Relaxed structures: F-43m CdTe(100) on P4/mbm RbAlF4(100)

6 cells of CdTe(100) on 4 of RbAlF4(100), with [010] along [001]; the film is strained by +3.7% and −4.5% in the plane and +0.8% along its normal. The learned potential PET-MAD placed the film on the substrate, for up to three pairs of terminations. DFT then relaxed up to 6 Å on each side of the interface, with the rest of the substrate held and the rest of the film rigid, and the same atoms of each slab alone.

The strained slab of F-43m CdTe(100) alone (42 Cd and 42 Te atoms), relaxed in r2SCAN+rVV10:
84
Lattice="0 6.233 0 -20.298 0 0 0 0 33.6" pbc="T T F"
Cd -17.05 0.164 6.837
Cd -10.284 0.163 6.837
Cd -3.517 0.164 6.837
Te -15.143 1.973 6.884
Te -8.377 1.972 6.884
Te -1.61 1.973 6.884
Te -18.951 4.583 6.879
Te -12.185 4.583 6.879
Te -5.419 4.583 6.879
Cd -13.669 0.155 8.539
Cd -6.903 0.155 8.539
Cd -0.137 0.155 8.539
Cd -17.052 3.274 8.602
Cd -10.286 3.274 8.602
Cd -3.519 3.274 8.603
Te -18.742 1.69 10.23
Te -11.976 1.69 10.23
Te -5.21 1.691 10.23
Te -15.358 4.85 10.231
Te -8.592 4.85 10.231
Te -1.826 4.85 10.231
Cd -17.048 0.154 11.868
Cd -10.282 0.154 11.868
Cd -3.516 0.154 11.868
Cd -13.665 3.271 11.868
Cd -6.899 3.271 11.868
Cd -0.133 3.271 11.868
Te -15.357 1.713 13.513
Te -8.591 1.713 13.513
Te -1.825 1.713 13.513
Te -18.74 4.829 13.513
Te -11.974 4.829 13.513
Te -5.208 4.829 13.513
Cd -13.665 0.154 15.158
Cd -6.899 0.154 15.158
Cd -0.133 0.154 15.158
Cd -17.048 3.271 15.158
Cd -10.282 3.271 15.158
Cd -3.516 3.271 15.158
Te -18.74 1.713 16.803
Te -11.974 1.713 16.803
Te -5.208 1.713 16.803
Te -15.357 4.829 16.803
Te -8.591 4.829 16.803
Te -1.825 4.829 16.803
Cd -17.048 0.154 18.448
Cd -10.282 0.154 18.448
Cd -3.516 0.154 18.448
Cd -13.665 3.271 18.448
Cd -6.899 3.271 18.448
Cd -0.133 3.271 18.448
Te -15.357 1.713 20.093
Te -8.591 1.713 20.093
Te -1.825 1.713 20.093
Te -18.74 4.829 20.093
Te -11.974 4.829 20.093
Te -5.208 4.829 20.093
Cd -13.665 0.154 21.738
Cd -6.899 0.154 21.738
Cd -0.133 0.154 21.738
Cd -17.048 3.271 21.738
Cd -10.282 3.271 21.738
Cd -3.516 3.271 21.738
Te -18.734 1.687 23.375
Te -11.968 1.687 23.375
Te -5.202 1.687 23.375
Te -15.354 4.848 23.376
Te -8.588 4.848 23.376
Te -1.822 4.848 23.376
Cd -13.656 3.271 25
Cd -6.89 3.271 25
Cd -0.124 3.271 25
Cd -17.043 0.152 25.069
Cd -10.277 0.152 25.069
Cd -3.511 0.152 25.069
Te -15.564 1.967 26.721
Te -8.798 1.967 26.721
Te -2.032 1.967 26.721
Te -18.522 4.573 26.727
Te -11.756 4.573 26.727
Te -4.99 4.573 26.727
Cd -13.666 0.148 26.763
Cd -6.9 0.148 26.763
Cd -0.134 0.148 26.763

The interface (32 Al, 42 Cd, 128 F, 32 Rb and 42 Te atoms), relaxed in r2SCAN+rVV10:
276
Lattice="0 6.233 0 -20.298 0 0 0 0 56" pbc="T T F"
F -18.854 0.009 6.563
F -13.78 0.009 6.563
F -8.705 0.009 6.563
F -3.631 0.009 6.563
Rb -19.978 3.124 7.451
Rb -14.903 3.124 7.451
Rb -9.829 3.124 7.451
Rb -4.754 3.124 7.451
F -17.304 1.639 7.732
F -12.23 1.639 7.732
F -7.155 1.639 7.732
F -2.081 1.639 7.732
F -17.31 4.606 7.737
F -12.236 4.606 7.737
F -7.161 4.606 7.737
F -2.087 4.606 7.737
Al -17.837 0.008 7.953
Al -12.762 0.008 7.953
Al -7.688 0.008 7.953
Al -2.613 0.008 7.953
F -19.244 0.013 9.02
F -14.17 0.013 9.02
F -9.095 0.013 9.02
F -4.021 0.013 9.02
F -16.756 0.009 9.487
F -11.682 0.009 9.487
F -6.607 0.009 9.487
F -1.533 0.009 9.487
Rb -17.695 3.122 10.41
Rb -12.62 3.122 10.41
Rb -7.546 3.122 10.41
Rb -2.471 3.122 10.41
Al -15.238 0.004 10.524
Al -10.164 0.004 10.524
Al -5.089 0.004 10.524
Al -0.015 0.004 10.524
F -20.281 1.761 10.483
F -15.207 1.761 10.483
F -10.132 1.761 10.483
F -5.058 1.761 10.483
F -20.28 4.479 10.466
F -15.206 4.479 10.466
F -10.131 4.479 10.466
F -5.057 4.479 10.466
F -18.788 0 11.543
F -13.713 0 11.543
F -8.639 0 11.543
F -3.564 0 11.543
F -16.244 6.23 12.033
F -11.169 6.23 12.033
F -6.095 6.23 12.033
F -1.02 6.23 12.033
Al -17.761 0 13.061
Al -12.686 0 13.061
Al -7.612 0 13.061
Al -2.537 0 13.061
F -17.761 1.762 13.061
F -12.686 1.762 13.061
F -7.612 1.762 13.061
F -2.537 1.762 13.061
Rb -15.223 3.116 13.061
Rb -10.149 3.116 13.061
Rb -5.074 3.116 13.061
Rb 0 3.116 13.061
F -17.761 4.471 13.061
F -12.686 4.471 13.061
F -7.612 4.471 13.061
F -2.537 4.471 13.061
F -19.276 0 14.083
F -14.201 0 14.083
F -9.127 0 14.083
F -4.053 0 14.083
F -16.739 0 14.576
F -11.664 0 14.576
F -6.59 0 14.576
F -1.515 0 14.576
Al -15.223 0 15.598
Al -10.149 0 15.598
Al -5.074 0 15.598
Al 0 0 15.598
F -15.223 1.762 15.598
F -10.149 1.762 15.598
F -5.074 1.762 15.598
F 0 1.762 15.598
Rb -17.761 3.116 15.598
Rb -12.686 3.116 15.598
Rb -7.612 3.116 15.598
Rb -2.537 3.116 15.598
F -15.223 4.471 15.598
F -10.149 4.471 15.598
F -5.074 4.471 15.598
F 0 4.471 15.598
F -18.783 0 16.62
F -13.708 0 16.62
F -8.634 0 16.62
F -3.559 0 16.62
F -16.245 0 17.113
F -11.171 0 17.113
F -6.096 0 17.113
F -1.022 0 17.113
Al -17.761 0 18.135
Al -12.686 0 18.135
Al -7.612 0 18.135
Al -2.537 0 18.135
F -17.761 1.762 18.135
F -12.686 1.762 18.135
F -7.612 1.762 18.135
F -2.537 1.762 18.135
Rb -15.223 3.116 18.135
Rb -10.149 3.116 18.135
Rb -5.074 3.116 18.135
Rb 0 3.116 18.135
F -17.761 4.471 18.135
F -12.686 4.471 18.135
F -7.612 4.471 18.135
F -2.537 4.471 18.135
F -19.276 0 19.157
F -14.201 0 19.157
F -9.127 0 19.157
F -4.053 0 19.157
F -16.739 0 19.65
F -11.664 0 19.65
F -6.59 0 19.65
F -1.515 0 19.65
Al -15.223 0 20.672
Al -10.149 0 20.672
Al -5.074 0 20.672
Al 0 0 20.672
F -15.223 1.762 20.672
F -10.149 1.762 20.672
F -5.074 1.762 20.672
F 0 1.762 20.672
Rb -17.761 3.116 20.672
Rb -12.686 3.116 20.672
Rb -7.612 3.116 20.672
Rb -2.537 3.116 20.672
F -15.223 4.471 20.672
F -10.149 4.471 20.672
F -5.074 4.471 20.672
F 0 4.471 20.672
F -18.779 0.025 21.663
F -8.634 0.002 21.703
F -13.702 0.057 21.713
F -3.533 6.188 21.684
F -16.257 0.006 22.184
F -0.997 0.007 22.19
F -11.171 6.206 22.2
F -6.086 6.224 22.221
F -2.522 1.835 23.102
F -17.781 4.413 23.107
F -12.716 4.406 23.132
Al -7.631 0.02 23.238
Al -2.493 0.084 23.183
F -7.612 1.761 23.239
Rb -20.245 2.976 23.247
Rb -10.133 3.242 23.176
Al -17.82 6.161 23.184
Al -12.692 6.153 23.222
F -17.772 1.681 23.318
Rb -15.209 2.981 23.325
Rb -5.07 3.265 23.257
F -7.628 4.498 23.252
F -12.589 1.654 23.438
F -2.478 4.582 23.413
F -4.042 0.197 24.152
F -19.344 6.12 24.212
F -14.207 6.112 24.245
F -9.189 6.226 24.243
F -1.443 0.271 24.721
F -16.768 6.063 24.669
F -11.599 5.936 24.766
F -6.655 6.201 24.821
Al -5.017 0.201 25.6
F -5.391 1.892 25.62
F -9.873 2.014 25.562
Al -10.237 0.341 25.704
F -19.946 4.199 25.65
Al -15.359 6.051 25.689
Al -0.132 5.848 25.751
F -14.964 1.473 25.923
F -14.886 4.408 25.856
F -5.013 4.728 25.857
Rb -2.686 3.062 26.331
Rb -7.476 3.464 26.279
Rb -12.666 2.953 26.403
F -19.624 0.891 26.505
Rb -17.581 2.755 26.455
F -9.351 5.413 26.601
F -3.843 0.495 26.846
F -1.325 5.446 26.981
F -11.297 0.65 27.071
F -16.367 5.968 27.105
Cd -2.846 6.031 28.857
Cd -10.013 6.159 29.027
Cd -16.583 6.095 29.429
Te -7.979 1.608 29.485
Te -4.848 4.305 29.473
Te -1.151 1.746 29.599
Te -14.701 1.733 29.654
Te -18.547 4.32 29.66
Te -11.768 4.267 29.69
Cd -6.38 6.069 31.123
Cd -16.639 3.015 31.347
Cd -9.764 2.982 31.284
Cd -3.088 2.954 31.279
Cd -20.072 6.141 31.262
Cd -13.214 6.15 31.284
Te -18.312 1.395 32.93
Te -11.495 1.438 32.924
Te -4.79 1.393 32.895
Te -14.909 4.587 32.934
Te -8.103 4.601 32.877
Te -1.409 4.553 32.926
Cd -19.985 2.995 34.55
Cd -13.219 2.995 34.55
Cd -6.453 2.995 34.55
Cd -16.602 6.112 34.55
Cd -9.836 6.112 34.55
Cd -3.07 6.112 34.55
Te -14.911 1.437 36.196
Te -8.145 1.437 36.196
Te -1.379 1.437 36.196
Te -18.294 4.554 36.196
Te -11.528 4.554 36.196
Te -4.762 4.554 36.196
Cd -16.602 2.995 37.841
Cd -9.836 2.995 37.841
Cd -3.07 2.995 37.841
Cd -19.985 6.112 37.841
Cd -13.219 6.112 37.841
Cd -6.453 6.112 37.841
Te -18.294 1.437 39.486
Te -11.528 1.437 39.486
Te -4.762 1.437 39.486
Te -14.911 4.554 39.486
Te -8.145 4.554 39.486
Te -1.379 4.554 39.486
Cd -19.985 2.995 41.131
Cd -13.219 2.995 41.131
Cd -6.453 2.995 41.131
Cd -16.602 6.112 41.131
Cd -9.836 6.112 41.131
Cd -3.07 6.112 41.131
Te -14.911 1.437 42.776
Te -8.145 1.437 42.776
Te -1.379 1.437 42.776
Te -18.294 4.554 42.776
Te -11.528 4.554 42.776
Te -4.762 4.554 42.776
Cd -16.602 2.995 44.421
Cd -9.836 2.995 44.421
Cd -3.07 2.995 44.421
Cd -19.985 6.112 44.421
Cd -13.219 6.112 44.421
Cd -6.453 6.112 44.421
Te -18.288 1.412 46.058
Te -11.522 1.412 46.058
Te -4.756 1.412 46.058
Te -14.908 4.572 46.059
Te -8.142 4.572 46.059
Te -1.376 4.572 46.059
Cd -19.976 2.996 47.683
Cd -13.21 2.996 47.683
Cd -6.444 2.996 47.683
Cd -16.597 6.109 47.752
Cd -9.831 6.109 47.752
Cd -3.065 6.109 47.752
Te -15.118 1.692 49.404
Te -8.352 1.692 49.404
Te -1.586 1.692 49.404
Te -18.076 4.297 49.41
Te -11.31 4.297 49.41
Te -4.544 4.297 49.41
Cd -19.986 6.106 49.446
Cd -13.22 6.106 49.446
Cd -6.454 6.106 49.446

The interface (32 Al, 42 Cd, 128 F, 32 Rb and 42 Te atoms), relaxed in r2SCAN+rVV10:
276
Lattice="0 6.233 0 -20.298 0 0 0 0 60.48" pbc="T T F"
F -16.318 0.006 7.279
F -11.243 0.006 7.279
F -6.169 0.006 7.279
F -1.094 0.006 7.279
Rb -15.437 3.125 7.836
Rb -10.363 3.125 7.836
Rb -5.288 3.125 7.836
Rb -0.214 3.125 7.836
F -18.055 1.668 8.004
F -12.98 1.668 8.004
F -7.906 1.668 8.004
F -2.832 1.668 8.004
F -18.054 4.573 7.999
F -12.979 4.573 7.999
F -7.905 4.573 7.999
F -2.83 4.573 7.999
Al -17.693 0.004 8.324
Al -12.618 0.004 8.324
Al -7.544 0.004 8.324
Al -2.47 0.004 8.324
F -19.268 0.002 9.312
F -14.194 0.002 9.312
F -9.119 0.002 9.312
F -4.045 0.002 9.312
F -16.786 0.002 9.838
F -11.711 0.002 9.838
F -6.637 0.002 9.838
F -1.562 0.002 9.838
Rb -17.819 3.118 10.715
Rb -12.745 3.118 10.715
Rb -7.67 3.118 10.715
Rb -2.596 3.118 10.715
Al -20.289 0.001 10.822
Al -15.214 0.001 10.822
Al -10.14 0.001 10.822
Al -5.066 0.001 10.822
F -15.257 1.76 10.789
F -10.182 1.76 10.789
F -5.108 1.76 10.789
F -0.033 1.76 10.789
F -15.257 4.475 10.782
F -10.182 4.475 10.782
F -5.108 4.475 10.782
F -0.033 4.475 10.782
F -18.78 0 11.841
F -13.706 0 11.841
F -8.631 0 11.841
F -3.557 0 11.841
F -16.234 6.231 12.345
F -11.159 6.231 12.345
F -6.085 6.231 12.345
F -1.01 6.231 12.345
Al -17.761 0 13.364
Al -12.686 0 13.364
Al -7.612 0 13.364
Al -2.537 0 13.364
F -17.761 1.762 13.364
F -12.686 1.762 13.364
F -7.612 1.762 13.364
F -2.537 1.762 13.364
Rb -15.223 3.116 13.364
Rb -10.149 3.116 13.364
Rb -5.074 3.116 13.364
Rb 0 3.116 13.364
F -17.761 4.471 13.364
F -12.686 4.471 13.364
F -7.612 4.471 13.364
F -2.537 4.471 13.364
F -19.276 0 14.386
F -14.201 0 14.386
F -9.127 0 14.386
F -4.053 0 14.386
F -16.739 0 14.879
F -11.664 0 14.879
F -6.59 0 14.879
F -1.515 0 14.879
Al -15.223 0 15.901
Al -10.149 0 15.901
Al -5.074 0 15.901
Al 0 0 15.901
F -15.223 1.762 15.901
F -10.149 1.762 15.901
F -5.074 1.762 15.901
F 0 1.762 15.901
Rb -17.761 3.116 15.901
Rb -12.686 3.116 15.901
Rb -7.612 3.116 15.901
Rb -2.537 3.116 15.901
F -15.223 4.471 15.901
F -10.149 4.471 15.901
F -5.074 4.471 15.901
F 0 4.471 15.901
F -18.783 0 16.923
F -13.708 0 16.923
F -8.634 0 16.923
F -3.559 0 16.923
F -16.245 0 17.416
F -11.171 0 17.416
F -6.096 0 17.416
F -1.022 0 17.416
Al -17.761 0 18.438
Al -12.686 0 18.438
Al -7.612 0 18.438
Al -2.537 0 18.438
F -17.761 1.762 18.438
F -12.686 1.762 18.438
F -7.612 1.762 18.438
F -2.537 1.762 18.438
Rb -15.223 3.116 18.438
Rb -10.149 3.116 18.438
Rb -5.074 3.116 18.438
Rb 0 3.116 18.438
F -17.761 4.471 18.438
F -12.686 4.471 18.438
F -7.612 4.471 18.438
F -2.537 4.471 18.438
F -19.276 0 19.46
F -14.201 0 19.46
F -9.127 0 19.46
F -4.053 0 19.46
F -16.739 0 19.953
F -11.664 0 19.953
F -6.59 0 19.953
F -1.515 0 19.953
Al -15.223 0 20.975
Al -10.149 0 20.975
Al -5.074 0 20.975
Al 0 0 20.975
F -15.223 1.762 20.975
F -10.149 1.762 20.975
F -5.074 1.762 20.975
F 0 1.762 20.975
Rb -17.761 3.116 20.975
Rb -12.686 3.116 20.975
Rb -7.612 3.116 20.975
Rb -2.537 3.116 20.975
F -15.223 4.471 20.975
F -10.149 4.471 20.975
F -5.074 4.471 20.975
F 0 4.471 20.975
F -8.619 0.025 21.982
F -3.549 0.005 21.99
F -18.765 6.208 21.978
F -13.697 6.227 21.989
F -16.239 0.016 22.494
F -1.018 0.033 22.497
F -11.167 6.218 22.501
F -6.084 6.22 22.501
Al -12.681 0.042 23.514
F -17.841 1.758 23.508
F -12.699 1.802 23.465
F -2.526 4.434 23.455
F -7.673 4.457 23.486
Al -17.754 6.231 23.505
Al -7.599 6.218 23.507
Al -2.529 6.191 23.513
F -7.598 1.737 23.581
F -2.611 1.71 23.625
Rb -15.297 3.032 23.573
Rb -10.191 3.106 23.605
Rb -0.078 3.059 23.627
Rb -5.119 3.187 23.596
F -17.746 4.477 23.561
F -12.745 4.522 23.621
F -14.253 0.137 24.494
F -4.092 6.08 24.503
F -19.332 6.196 24.468
F -9.166 6.222 24.48
F -16.738 0.112 25.014
F -11.68 0.129 25.031
F -6.603 6.092 25.032
F -1.521 6.138 25.025
Al -10.084 0.027 25.979
Al -5.02 0.053 25.987
F -5.418 1.743 26.024
F -15.6 4.44 26.042
Al -20.227 6.108 25.982
Al -15.166 6.118 25.984
F -0.289 4.436 26.248
F -10.475 4.582 26.181
F -0.276 1.531 26.34
F -10.316 1.72 26.254
Rb -12.859 3.183 26.345
Rb -17.945 2.946 26.461
Rb -7.805 3.339 26.455
F -5.28 4.653 26.483
F -15.45 1.474 26.582
Rb -2.761 2.964 26.587
F -13.79 5.833 26.989
F -18.84 6.058 27.006
F -3.694 0.294 27.068
F -8.78 6.144 27.095
Te -5.7 1.965 29.471
Te -13.059 1.442 29.628
Te -19.66 1.676 29.575
Cd -11.255 0.889 31.534
Cd -6.988 3.124 31.517
Cd -4.479 0.818 31.567
Cd -18.047 0.903 31.574
Cd -13.758 3.174 31.557
Cd -0.25 3.194 31.595
Te -9.172 2.02 33.015
Te -15.961 2.032 33.062
Te -2.427 2.017 33.077
Te -5.815 5.106 33.148
Te -19.315 5.125 33.184
Te -12.535 5.099 33.16
Cd -14.342 0.396 34.737
Cd -7.572 0.405 34.753
Cd -0.81 0.411 34.758
Cd -17.653 3.501 34.782
Cd -10.879 3.497 34.774
Cd -4.123 3.512 34.77
Te -19.373 1.956 36.4
Te -12.607 1.956 36.4
Te -5.841 1.956 36.4
Te -15.99 5.073 36.4
Te -9.224 5.073 36.4
Te -2.458 5.073 36.4
Cd -17.682 0.398 38.045
Cd -10.916 0.398 38.045
Cd -4.15 0.398 38.045
Cd -14.299 3.514 38.045
Cd -7.533 3.514 38.045
Cd -0.767 3.514 38.045
Te -15.99 1.956 39.69
Te -9.224 1.956 39.69
Te -2.458 1.956 39.69
Te -19.373 5.073 39.69
Te -12.607 5.073 39.69
Te -5.841 5.073 39.69
Cd -14.299 0.398 41.335
Cd -7.533 0.398 41.335
Cd -0.767 0.398 41.335
Cd -17.682 3.514 41.335
Cd -10.916 3.514 41.335
Cd -4.15 3.514 41.335
Te -19.373 1.956 42.98
Te -12.607 1.956 42.98
Te -5.841 1.956 42.98
Te -15.99 5.073 42.98
Te -9.224 5.073 42.98
Te -2.458 5.073 42.98
Cd -17.682 0.398 44.625
Cd -10.916 0.398 44.625
Cd -4.15 0.398 44.625
Cd -14.299 3.514 44.625
Cd -7.533 3.514 44.625
Cd -0.767 3.514 44.625
Te -15.99 1.956 46.27
Te -9.224 1.956 46.27
Te -2.458 1.956 46.27
Te -19.373 5.073 46.27
Te -12.607 5.073 46.27
Te -5.841 5.073 46.27
Cd -14.271 0.389 47.91
Cd -7.505 0.389 47.91
Cd -0.739 0.389 47.91
Cd -17.699 3.53 47.907
Cd -10.933 3.53 47.907
Cd -4.167 3.53 47.907
Te -15.988 5.077 49.54
Te -9.222 5.077 49.54
Te -2.456 5.077 49.54
Te -19.367 1.958 49.595
Te -12.601 1.958 49.595
Te -5.835 1.958 49.595
Cd -17.267 0.822 51.107
Cd -10.501 0.822 51.107
Cd -3.735 0.822 51.107
Cd -14.706 3.091 51.108
Cd -7.94 3.091 51.108
Cd -1.174 3.091 51.108
Te -15.991 1.956 53.175
Te -9.225 1.956 53.175
Te -2.459 1.956 53.175

The strained slab of F-43m CdTe(100) alone (42 Cd and 42 Te atoms), relaxed in r2SCAN+rVV10:
84
Lattice="0 6.233 0 -20.298 0 0 0 0 38.4" pbc="T T F"
Te -19.413 1.906 7.363
Te -12.628 1.918 7.362
Te -5.866 1.913 7.361
Cd -18.066 0.854 9.421
Cd -11.298 0.851 9.422
Cd -4.529 0.853 9.421
Cd -13.837 3.124 9.42
Cd -7.07 3.123 9.42
Cd -0.305 3.127 9.422
Te -15.963 1.985 10.929
Te -9.195 1.985 10.93
Te -2.43 1.987 10.932
Te -19.34 5.096 11.007
Te -12.576 5.096 11.006
Te -5.81 5.097 11.004
Cd -14.309 0.407 12.621
Cd -7.543 0.406 12.62
Cd -0.777 0.407 12.621
Cd -17.638 3.529 12.627
Cd -10.872 3.53 12.626
Cd -4.109 3.531 12.627
Te -19.356 1.97 14.262
Te -12.59 1.97 14.262
Te -5.824 1.97 14.262
Te -15.973 5.086 14.262
Te -9.207 5.086 14.262
Te -2.441 5.086 14.262
Cd -17.665 0.411 15.907
Cd -10.899 0.411 15.907
Cd -4.133 0.411 15.907
Cd -14.282 3.528 15.907
Cd -7.516 3.528 15.907
Cd -0.75 3.528 15.907
Te -15.973 1.97 17.552
Te -9.207 1.97 17.552
Te -2.441 1.97 17.552
Te -19.356 5.086 17.552
Te -12.59 5.086 17.552
Te -5.824 5.086 17.552
Cd -14.282 0.411 19.198
Cd -7.516 0.411 19.198
Cd -0.75 0.411 19.198
Cd -17.665 3.528 19.198
Cd -10.899 3.528 19.198
Cd -4.133 3.528 19.198
Te -19.356 1.97 20.843
Te -12.59 1.97 20.843
Te -5.824 1.97 20.843
Te -15.973 5.086 20.843
Te -9.207 5.086 20.843
Te -2.441 5.086 20.843
Cd -17.665 0.411 22.488
Cd -10.899 0.411 22.488
Cd -4.133 0.411 22.488
Cd -14.282 3.528 22.488
Cd -7.516 3.528 22.488
Cd -0.75 3.528 22.488
Te -15.973 1.97 24.133
Te -9.207 1.97 24.133
Te -2.441 1.97 24.133
Te -19.356 5.086 24.133
Te -12.59 5.086 24.133
Te -5.824 5.086 24.133
Cd -14.254 0.402 25.772
Cd -7.488 0.402 25.772
Cd -0.722 0.402 25.772
Cd -17.682 3.544 25.77
Cd -10.916 3.544 25.77
Cd -4.15 3.544 25.77
Te -15.971 5.09 27.403
Te -9.205 5.09 27.403
Te -2.439 5.09 27.403
Te -19.35 1.972 27.458
Te -12.584 1.972 27.458
Te -5.818 1.972 27.458
Cd -17.25 0.835 28.97
Cd -10.484 0.835 28.97
Cd -3.718 0.835 28.97
Cd -14.689 3.105 28.971
Cd -7.923 3.105 28.971
Cd -1.157 3.105 28.971
Te -15.974 1.97 31.038
Te -9.208 1.97 31.038
Te -2.442 1.97 31.038
